Relaxed structures from a DFT study of these cases:
- trimethoxy(phenyl)silane adsorbed on amorphous Al2O3 with 7.2 OH per nm²
- the reaction O-H* + SiPh(OMe)3 → O-SiPh(OMe)2* + MeOH (SiPh(OMe)3 = trimethoxy(phenyl)silane) on amorphous Al2O3 with 7.2 OH per nm²
- the reaction SiPh(OMe)3 → SiPh(OMe)2* + OMe* (SiPh(OMe)3 = trimethoxy(phenyl)silane) on amorphous Al2O3 with 7.2 OH per nm²

They can include metastable forms and reference structures, such as a clean host or a free molecule. Learned potentials proposed many of the starting structures, and made any amorphous part.

A slab (Al72C9H42O125Si), relaxed in r2SCAN+rVV10 with the first 104 atoms held:
249
Lattice="14.9465 0 0 -0.4733 14.8365 0 0 0 35" pbc="T T F"
H 10.179 3.767 6
H 2.469 11.185 6
H 1.038 0.044 6.199
H 8.275 7.462 6.199
H 3.041 3.541 6.731
H 10.277 10.959 6.731
O 0.355 0.411 6.761
O 10.582 3.503 6.829
O 7.592 7.829 6.761
O 2.872 10.921 6.829
H 12.92 3.476 7.071
H 5.21 10.895 7.071
O 3.419 3.941 7.52
O 10.655 11.36 7.52
H 5.532 0.909 7.611
H 12.769 8.327 7.611
O 12.959 4.206 7.703
H 6.51 6.627 7.696
O 5.249 11.624 7.703
H 13.746 14.045 7.696
O 0.907 3.279 7.923
O 9.609 5.759 7.856
O 8.144 10.697 7.923
O 1.899 13.177 7.856
O 2.869 1.349 8.008
O 5.553 1.782 8.013
O 10.105 8.767 8.008
O 12.79 9.2 8.013
O 9.796 0.95 8.106
Al 0.861 1.464 8.097
Al 9.611 2.621 8.104
O 7.967 3.343 8.13
Al 11.228 4.802 8.081
O 2.086 8.368 8.106
Al 8.097 8.883 8.097
Al 1.901 10.039 8.104
O 0.257 10.761 8.13
Al 3.518 12.22 8.081
O 6.423 5.827 8.281
O 13.659 13.245 8.281
Al 8.091 5.105 8.485
Al 0.382 12.523 8.485
Al 4.02 2.601 8.626
O 11.853 6.381 8.639
Al 11.257 10.019 8.626
O 4.143 13.8 8.639
O 14.057 1.818 8.656
O 6.348 9.236 8.656
Al 2.06 4.405 8.78
Al 10.14 7.227 8.85
Al 9.296 11.824 8.78
Al 2.43 14.646 8.85
Al 14.329 3.701 8.858
Al 6.619 11.12 8.858
O 3.364 5.818 9.201
O 10.6 13.236 9.201
Al 6.812 2.434 9.336
O 10.482 3.667 9.326
Al 14.049 9.853 9.336
O 2.772 11.086 9.326
Al 10.332 0.011 9.432
O 1.192 0.202 9.424
Al 2.622 7.429 9.432
O 8.428 7.62 9.424
O 5.396 3.583 9.509
O 0.506 5.039 9.528
Al 5.085 5.312 9.5
O 12.633 11.001 9.509
O 7.743 12.458 9.528
Al 12.322 12.73 9.5
O 2.82 3.28 9.972
O 10.057 10.698 9.972
Al 12.64 7.015 10.114
Al 4.93 14.433 10.114
O 6.635 0.832 10.174
Al 13.199 1.684 10.16
O 8.344 5.219 10.245
O 13.872 8.251 10.174
Al 5.489 9.102 10.16
O 0.634 12.638 10.245
O 11.574 0.961 10.329
O 3.864 8.38 10.329
O 13.266 3.426 10.36
O 5.556 10.844 10.36
O 3.74 0.205 10.503
O 10.977 7.623 10.503
O 8.234 2.634 10.619
O 0.524 10.053 10.619
Al 7.493 6.852 10.739
O 1.411 7.275 10.674
Al -0.217 14.27 10.739
O 8.648 14.694 10.674
Al 9.451 3.925 10.781
Al 1.741 11.344 10.781
O 5.783 6.028 10.955
O 13.02 13.446 10.955
O 13.334 5.786 11.122
O 5.624 13.205 11.122
Al 0.323 5.853 11.183
Al 7.559 13.271 11.183
O 14.385 0.993 11.252
O 6.675 8.411 11.252
Al 7.978 1.094 11.604
Al 0.268 8.512 11.604
Al 2.651 3.539 11.644
Al 12.509 4.334 11.698
Al 9.874 10.923 11.667
Al 4.826 11.75 11.722
O 3.017 11.885 11.946
O 10.705 4.443 11.959
Al 2.926 0.399 12.076
Al 11.042 0.917 12.084
Al 10.15 7.795 12.075
Al 3.387 8.356 12.103
O 1.113 4.372 12.185
O 8.618 6.855 12.165
O 8.344 11.818 12.168
O 0.897 14.355 12.21
O 3.979 4.346 12.507
O 11.214 11.749 12.539
O 9.544 1.704 12.571
O 2.813 2.08 12.57
O 0.144 6.926 12.619
O 1.874 9.129 12.558
O 9.863 9.447 12.559
O 7.384 14.343 12.62
O 6.596 1.674 12.74
O 12.361 2.027 12.682
Al 5.172 5.75 12.683
O 4.75 9.458 12.734
Al 12.42 13.189 12.687
O 13.879 9.122 12.773
Al 13.966 1.251 12.894
Al 6.345 8.642 12.933
O 3.726 6.93 13.077
O 10.944 14.338 13.077
O 11.381 7.23 13.172
O 3.633 14.545 13.174
O 6.624 4.727 13.29
O 13.894 12.208 13.292
O 12.685 4.514 13.513
O 6.242 7.035 13.524
O 5.036 11.901 13.544
O 13.459 14.501 13.529
Al 7.812 6.192 13.639
Al 0.099 13.725 13.712
Al 5.385 0.762 13.763
Al 6.622 3.074 13.813
Al 10.813 4.788 13.821
Al 12.634 8.254 13.795
Al 13.912 10.555 13.806
Al 3.173 12.372 13.79
Al 0.671 3.863 13.866
Al 7.938 11.361 13.855
O 14.49 2.516 13.968
O 7.169 9.751 14.041
Al 3.672 3.46 14.059
Al 11 11.036 14.167
Al 9.463 2.035 14.316
O 9.088 5.086 14.316
Al 0.316 6.902 14.325
Al 1.755 9.491 14.299
O 1.409 12.628 14.334
Al 7.531 14.314 14.328
O 5.036 2.439 14.484
Al 12.566 2.775 14.474
O 12.331 9.947 14.498
Al 4.737 10.222 14.483
O 3.033 10.646 14.522
O 10.796 3.128 14.56
H 8.663 4.193 14.657
O 8.613 7.411 14.712
H 1.019 11.727 14.659
O 8.041 2.882 14.796
O 2.049 3.159 14.772
O 0.088 5.222 14.797
O 0.364 10.366 14.797
O 9.365 10.764 14.781
O 7.331 12.651 14.836
O 1.292 0.068 14.94
O 9.479 0.326 14.882
O 3.991 5.098 14.921
Al 3.497 7.001 14.948
O 13.595 7.232 14.917
O 1.767 7.771 14.877
O 5.891 14.681 14.913
O 11.417 12.628 14.965
Al 10.733 14.441 14.954
Al 13.151 5.442 15.073
Al 8.723 9.105 15.139
O 12.325 1.089 15.217
O 4.567 8.526 15.192
O 11.366 5.723 15.33
Al 5.463 12.914 15.363
O 3.654 13.183 15.353
Al 1.534 1.672 15.637
Al 9.937 6.684 15.711
O 10.398 8.472 15.832
Al 2.14 13.966 15.849
O 13.112 3.802 15.943
H 3.994 5.052 15.895
O 5.45 11.078 15.91
H 11.492 12.604 15.937
H 4.814 8.584 16.144
H 12.538 1.024 16.157
O 3.075 0.928 16.269
H 13.923 3.43 16.349
H 10.949 8.894 16.491
O 3.498 6.668 16.709
O 10.743 14.135 16.725
O 0.379 2.239 16.804
O 7.937 8.97 16.802
H 3.743 1.244 16.875
H 6.942 9.119 17.058
H 2.418 10.84 17.128
O 9.124 6.459 17.232
H 2.793 7.041 17.238
H 8.233 8.119 17.205
H 8.301 12.02 17.166
O 5.636 12.978 17.19
O 1.415 13.363 17.285
H 10.023 14.456 17.267
H 6.143 0.138 17.638
H 0.194 1.68 17.56
O 5.576 9.337 17.569
Si 5.483 11.155 17.587
H 9.337 5.802 17.891
H 3.162 9.432 17.91
H 1.923 12.806 17.874
C 2.898 10.486 18.045
C 5.366 14.03 18.094
C 8.196 11.803 18.225
H 4.299 14.058 18.34
O 4.032 11.282 18.359
H 5.174 7.548 18.485
H 10.231 12.331 18.637
C 6.963 11.36 18.728
C 5.495 8.554 18.762
H 2.189 10.565 18.871
H 5.935 13.879 19.016
C 9.293 11.983 19.057
H 6.467 8.515 19.264
H 4.77 8.985 19.456
C 6.868 11.139 20.106
C 9.178 11.745 20.424
H 5.921 10.832 20.538
C 7.961 11.332 20.947
H 10.03 11.895 21.077
H 7.857 11.165 22.013
